Relaxed structures from a DFT study of these cases:
- the Ti-S pair (Ti on Al's site and S off-centre on a vacant Al site) in Al (Fm-3m); 108-site supercell
- Ti on Al's site in Al (Fm-3m); 108-site supercell
- S off-centre on a vacant Al site in Al (Fm-3m); 108-site supercell

They can include metastable forms, forms that only their symmetry keeps from distorting, and reference structures, such as a clean host or a free molecule. Many lattices were held, and may come from another functional. Learned potentials proposed many of the starting structures, and made any amorphous part.

A supercell with Ti in place of Al and S in place of Al (106 Al, 1 S and 1 Ti atoms), relaxed in r2SCAN:
108
Lattice="0 0 11.9621 11.9621 0 0 0 11.9621 0" pbc="T T T"
Al 0.016 0.006 0.004
Al 3.971 0.006 0.004
Al 1.994 2 0.004
Al 0.002 3.987 0.003
Al 3.986 3.987 0.003
Al 1.994 5.979 0.001
Al 5.978 5.993 0
Al 9.972 5.993 0
Al 7.975 7.924 0.049
Al 0.008 7.972 0
Al 3.979 7.972 0
Al 5.932 9.98 0.05
Al 10.018 9.98 0.05
Al 1.994 0.01 1.995
Al 6.001 0.002 1.984
Al 9.948 0.002 1.984
Al 3.993 1.986 1.988
Al 7.975 1.976 1.979
Al 11.956 1.986 1.988
Al 1.994 3.991 2
Al 5.984 3.982 1.983
Al 9.966 3.982 1.983
Al 0.005 5.976 2.001
Al 3.982 5.976 2.001
Al 7.975 5.974 2.009
Al 1.994 7.962 1.997
Al 5.988 7.981 1.989
Al 9.962 7.981 1.989
Al 0.017 9.973 2.005
Al 3.97 9.973 2.005
Al 7.975 9.98 2.021
Al 0.003 0.004 3.995
Al 3.985 0.004 3.995
Al 7.975 0.001 4.007
Al 1.994 2.005 3.993
Al 5.988 1.988 3.989
Al 9.962 1.988 3.989
Al 0.004 3.986 3.988
Al 3.983 3.986 3.988
Al 7.975 3.98 3.989
Al 1.994 5.969 3.991
Al 5.973 5.975 3.993
Al 9.976 5.975 3.993
Al 0.01 7.967 3.996
Al 3.977 7.967 3.996
Al 7.975 7.97 3.988
Al 1.994 9.97 4
Al 5.986 9.974 3.989
Al 9.964 9.974 3.989
Al 1.994 -0.001 5.974
Al 5.979 0.005 5.978
Al 9.97 0.005 5.978
Al 0.01 2.006 5.968
Al 3.977 2.006 5.968
Al 7.975 1.988 6
Al 1.994 3.987 5.973
Al 5.978 3.989 5.971
Al 9.971 3.989 5.971
Al 0.012 5.968 5.972
Al 3.976 5.968 5.972
Al 7.975 5.976 5.982
Al 1.994 7.971 5.969
Al 5.971 7.97 5.966
Al 9.979 7.97 5.966
Al -0.001 9.966 5.99
Al 3.988 9.966 5.99
Al 7.975 9.975 5.994
Al 7.975 7.955 7.935
Al 0.014 0.004 7.965
Al 3.973 0.004 7.965
Al 1.994 2 7.97
Al 5.979 2.005 7.967
Al 9.97 2.005 7.967
Al 0.007 3.988 7.969
Al 3.981 3.988 7.969
Al 7.975 3.988 7.976
Al 1.994 5.977 7.967
Al 5.967 5.962 7.958
Al 9.983 5.962 7.958
Al 0.014 7.966 7.961
Al 3.973 7.966 7.961
Al 1.994 9.966 7.976
Al 5.994 9.97 7.975
Al 9.956 9.97 7.975
Al 7.975 11.957 7.979
Al 5.956 7.967 9.939
Al 9.994 7.967 9.939
Al 1.994 0.001 9.969
Al 5.968 0.026 9.953
Al 9.982 0.026 9.953
Al 3.99 1.991 9.976
Al 7.975 1.977 9.985
Al 11.96 1.991 9.976
Al 1.994 3.992 9.964
Al 5.994 3.995 9.977
Al 9.955 3.995 9.977
Al 0.007 5.982 9.966
Al 3.98 5.982 9.966
Al 7.975 6.02 9.972
Al 1.994 7.976 9.966
Al 4.008 9.978 9.978
Al 11.942 9.978 9.978
S 7.975 9.931 10.526
Al 6.003 1.981 11.961
Al 9.946 1.981 11.961
Al 7.975 4.015 11.954
Al 1.994 9.971 11.958
Ti 7.975 11.944 11.955

A supercell with Ti in place of Al and S in place of Al (106 Al, 1 S and 1 Ti atoms), relaxed in r2SCAN:
108
Lattice="0 0 11.9621 11.9621 0 0 0 11.9621 0" pbc="T T T"
Al 0.013 0.003 0.003
Ti 7.975 0.022 0.026
Al 1.995 1.993 0.005
Al 5.998 1.986 0.002
Al 9.954 1.987 0.007
Al 0.006 3.991 0.001
Al 3.985 3.992 0.002
Al 5.978 5.983 0.003
Al 9.974 5.981 0.005
Al 0.012 7.971 0.002
Al 3.978 7.969 0.001
Al 7.98 7.95 0.011
Al 5.962 9.959 0.041
Al 9.979 9.97 0.027
Al 1.994 0.006 1.992
Al 5.997 0.003 1.988
Al 9.954 0.007 1.987
Al 3.993 1.986 1.986
Al 7.973 1.992 1.992
Al 11.958 1.989 1.989
Al 1.994 3.991 2.001
Al 5.984 3.992 1.986
Al 9.966 3.992 1.987
Al 0.011 5.972 2.006
Al 3.977 5.974 2.005
Al 7.974 5.992 1.993
Al 1.99 7.967 1.998
Al 5.984 7.973 1.994
Al 9.967 7.974 1.996
Al 0.003 9.975 1.992
Al 3.979 9.972 2
Al 7.975 9.98 1.998
Al 0.006 0.001 3.992
Al 3.984 0.002 3.994
Al 1.994 2.002 3.991
Al 5.985 1.987 3.994
Al 9.965 1.987 3.993
Al 0.004 3.989 3.99
Al 3.982 3.987 3.988
Al 7.975 3.988 3.988
Al 1.993 5.971 3.992
Al 5.977 5.974 3.992
Al 9.974 5.976 3.993
Al 0.009 7.969 3.994
Al 3.979 7.967 3.995
Al 7.975 7.973 3.983
Al 1.992 9.968 3.995
Al 5.99 9.973 3.986
Al 9.961 9.974 3.987
Al 7.975 11.959 4.004
Al 5.978 0.004 5.979
Al 9.974 0.005 5.978
Al 0.011 2.006 5.971
Al 3.976 2.006 5.972
Al 7.974 1.992 5.995
Al 1.993 3.991 5.972
Al 5.978 3.991 5.973
Al 9.973 3.992 5.975
Al 0.009 5.972 5.973
Al 3.976 5.97 5.971
Al 7.974 5.981 5.982
Al 1.991 7.97 5.973
Al 5.969 7.966 5.963
Al 9.978 7.969 5.967
Al -0.001 9.967 5.99
Al 3.986 9.965 5.987
Al 7.974 9.974 6.001
Al 1.992 11.96 5.978
Al 7.972 7.948 7.945
Al 0.012 0.002 7.97
Al 3.978 0.001 7.968
Al 7.98 0.008 7.951
Al 1.991 1.998 7.969
Al 5.981 1.997 7.971
Al 9.97 2 7.971
Al 0.009 3.993 7.97
Al 3.979 3.993 7.968
Al 7.975 3.983 7.974
Al 1.991 5.974 7.969
Al 5.968 5.962 7.964
Al 9.978 5.966 7.967
Al 0.009 7.967 7.967
Al 3.974 7.963 7.962
Al 1.995 9.965 7.977
Al 5.981 9.958 7.968
Al 9.96 9.965 7.979
Al 5.975 0.03 9.954
Al 9.975 0.025 9.965
Al 0 1.991 9.976
Al 3.985 1.995 9.973
Al 7.975 1.988 9.981
Al 1.992 3.993 9.967
Al 5.992 3.987 9.974
Al 9.96 3.988 9.975
Al 0.001 5.989 9.967
Al 3.984 5.984 9.965
Al 7.973 6.006 9.974
Al 1.995 7.977 9.966
Al 5.971 7.965 9.953
Al 9.969 7.976 9.96
Al 4.014 9.979 9.979
Al 11.935 9.98 9.98
Al 1.999 11.959 9.972
S 7.859 10.23 10.327
Al 7.974 4.005 11.957
Al 1.992 5.978 11.961
Al 1.999 9.972 11.959
Al 3.994 11.96 11.96

A supercell with Ti in place of Al and S in place of Al (106 Al, 1 S and 1 Ti atoms), relaxed in r2SCAN:
108
Lattice="0 0 11.9621 11.9621 0 0 0 11.9621 0" pbc="T T T"
Al 7.979 4.001 0.001
Al 1.994 5.973 0
Al 5.987 5.981 0.001
Al 0.003 7.97 0.003
Al 3.987 7.987 0.004
Al 7.966 7.971 0
Al 5.974 9.982 0.002
S 3.7 0.433 0.433
Al 0.025 1.968 1.968
Al 7.982 1.976 1.976
Al 2.002 3.98 1.983
Al 6.004 3.993 1.983
Al 9.957 3.979 1.989
Al 0 5.982 2
Al 3.989 5.975 1.993
Al 7.989 5.985 1.993
Al 1.99 7.951 1.997
Al 5.996 7.96 1.991
Al 9.954 7.968 1.986
Al 3.992 9.922 2.017
Al 7.987 9.977 1.986
Al 11.948 9.964 1.989
Al 6.014 11.942 1.997
Al 9.958 11.96 1.969
Al 4.026 2.095 2.095
Al 1.954 11.91 2.05
Al 7.979 0.001 4.001
Al 2.002 1.983 3.98
Al 6.004 1.983 3.993
Al 9.957 1.989 3.979
Al 0.005 3.979 3.979
Al 3.989 4.024 4.024
Al 7.979 3.994 3.994
Al 1.988 5.985 3.984
Al 5.992 5.991 3.992
Al 9.972 5.978 3.996
Al 3.987 7.967 3.994
Al 7.985 7.965 3.996
Al 11.948 7.967 3.996
Al 1.99 9.953 4.004
Al 5.999 9.968 4
Al 9.95 9.967 3.986
Al 3.993 11.96 3.999
Al 11.946 11.96 4.005
Al 1.994 0 5.973
Al 5.987 0.001 5.981
Al 0 2 5.982
Al 3.989 1.993 5.975
Al 7.989 1.993 5.985
Al 1.988 3.984 5.985
Al 5.992 3.992 5.991
Al 9.972 3.996 5.978
Al 3.991 5.992 5.992
Al 7.98 5.986 5.986
Al 11.958 5.977 5.977
Al 1.992 7.966 5.987
Al 5.984 7.967 5.987
Al 9.966 7.965 5.987
Al 3.988 9.969 5.98
Al 7.979 9.968 5.987
Al 11.957 9.957 5.991
Al 9.958 11.96 5.986
Al 0.003 0.003 7.97
Al 3.987 0.004 7.987
Al 7.966 0 7.971
Al 1.99 1.997 7.951
Al 5.996 1.991 7.96
Al 9.954 1.986 7.968
Al 3.987 3.994 7.967
Al 7.985 3.996 7.965
Al 11.948 3.996 7.967
Al 1.992 5.987 7.966
Al 5.984 5.987 7.967
Al 9.966 5.987 7.965
Al 3.987 7.98 7.98
Al 7.981 7.968 7.968
Al 11.947 7.966 7.966
Al 1.991 9.966 7.957
Al 5.99 9.973 7.971
Al 9.953 9.975 7.975
Al 3.992 2.017 9.922
Al 1.991 11.951 9.938
Al 5.974 0.002 9.982
Al 7.987 1.986 9.977
Al 11.948 1.989 9.964
Al 1.99 4.004 9.953
Al 5.999 4 9.968
Al 9.95 3.986 9.967
Al 3.988 5.98 9.969
Al 7.979 5.987 9.968
Al 11.957 5.991 9.957
Al 1.991 7.957 9.966
Al 5.99 7.971 9.973
Al 9.953 7.975 9.975
Al 3.974 9.978 9.978
Al 7.977 9.976 9.976
Al 11.938 9.967 9.967
Al 9.954 11.96 9.985
Al 6.014 1.997 11.942
Al 1.954 2.05 11.91
Al 9.958 1.969 11.96
Al 3.993 3.999 11.96
Al 11.946 4.005 11.96
Al 9.958 5.986 11.96
Al 1.991 9.938 11.951
Al 9.954 9.985 11.96
Al 0.025 11.957 11.957
Ti 7.944 11.958 11.958

A supercell with Ti in place of Al and S in place of Al (106 Al, 1 S and 1 Ti atoms), relaxed in r2SCAN:
108
Lattice="0 0 11.9621 11.9621 0 0 0 11.9621 0" pbc="T T T"
Al 1.987 1.999 0.006
Al 5.995 1.981 0.012
Al 9.949 1.971 0
Al 9.966 5.967 0.001
Al 9.956 9.974 0.013
Ti 7.955 11.935 0.027
Al 0.025 11.955 0.007
S 4.043 10.457 1.505
Al 1.983 0.039 2.028
Al 6.018 0.031 2.025
Al 3.988 2.016 1.99
Al 7.985 1.988 1.985
Al 11.951 1.993 1.983
Al 1.992 3.988 1.994
Al 5.989 3.983 1.986
Al 9.957 3.984 1.988
Al 0.003 5.986 1.996
Al 3.987 5.989 1.993
Al 7.975 5.981 1.991
Al 5.994 7.95 1.993
Al 1.99 7.951 1.999
Al 9.962 7.973 1.99
Al 0.034 9.98 1.983
Al 7.952 9.968 1.994
Al 9.956 11.949 1.988
Al 3.983 0.012 4.03
Al 7.988 0.004 4.016
Al 11.95 0.01 3.999
Al 1.991 2.01 4.001
Al 5.994 1.997 3.994
Al 9.962 1.987 3.995
Al 3.989 3.99 3.99
Al 7.977 3.997 3.996
Al 11.957 3.997 3.992
Al 1.991 5.972 3.989
Al 5.983 5.974 3.992
Al 9.968 5.972 3.994
Al 3.985 7.995 3.967
Al 7.991 7.964 3.998
Al 11.949 7.968 3.995
Al 1.99 9.963 4.011
Al 5.994 9.969 4.013
Al 9.962 9.973 3.989
Al 1.988 0.003 6
Al 5.99 0.004 6.001
Al 9.966 -0.001 5.995
Al 3.986 1.998 5.983
Al 7.988 1.998 5.991
Al 11.952 2.007 5.99
Al 1.991 3.995 5.989
Al 5.984 3.993 5.989
Al 9.971 3.994 5.99
Al 3.989 5.994 5.968
Al 7.981 5.97 5.992
Al 11.955 5.973 5.989
Al 1.991 7.973 5.99
Al 5.983 7.97 5.988
Al 9.968 7.968 5.991
Al 0.003 9.966 5.976
Al 3.987 9.969 5.973
Al 7.975 9.972 5.981
Al 3.987 0.002 7.974
Al 7.981 0.001 7.96
Al 11.953 0.004 7.968
Al 1.98 1.999 7.963
Al 6.002 1.986 7.969
Al 9.955 1.987 7.986
Al 3.987 4.005 7.957
Al 7.982 3.989 7.974
Al 11.95 3.989 7.973
Al 1.991 5.973 7.967
Al 5.984 5.973 7.969
Al 9.971 5.972 7.968
Al 3.989 7.972 7.972
Al 7.977 7.966 7.965
Al 11.957 7.97 7.966
Al 1.992 9.968 7.974
Al 5.989 9.976 7.979
Al 9.957 9.975 7.978
Al 3.993 2.038 9.924
Al 3.988 9.972 9.946
Al 9.949 0 9.991
Al 7.966 1.968 9.994
Al 11.951 1.985 9.978
Al 1.98 4 9.963
Al 6.002 3.993 9.977
Al 9.955 3.977 9.975
Al 3.986 5.979 9.964
Al 7.988 5.971 9.964
Al 11.952 5.972 9.955
Al 1.991 7.961 9.952
Al 5.994 7.968 9.965
Al 9.962 7.967 9.975
Al 7.985 9.977 9.974
Al 11.951 9.979 9.969
Al 1.987 11.956 9.963
Al 5.995 11.95 9.981
Al 3.972 0.138 11.824
Al 1.983 9.934 11.923
Al 6.018 9.937 11.931
Al 3.987 3.988 11.96
Al 7.981 4.002 11.961
Al 11.953 3.994 11.958
Al 1.988 5.962 11.959
Al 5.99 5.961 11.959
Al 3.983 7.932 11.951
Al 7.988 7.946 11.958
Al 11.95 7.963 11.952
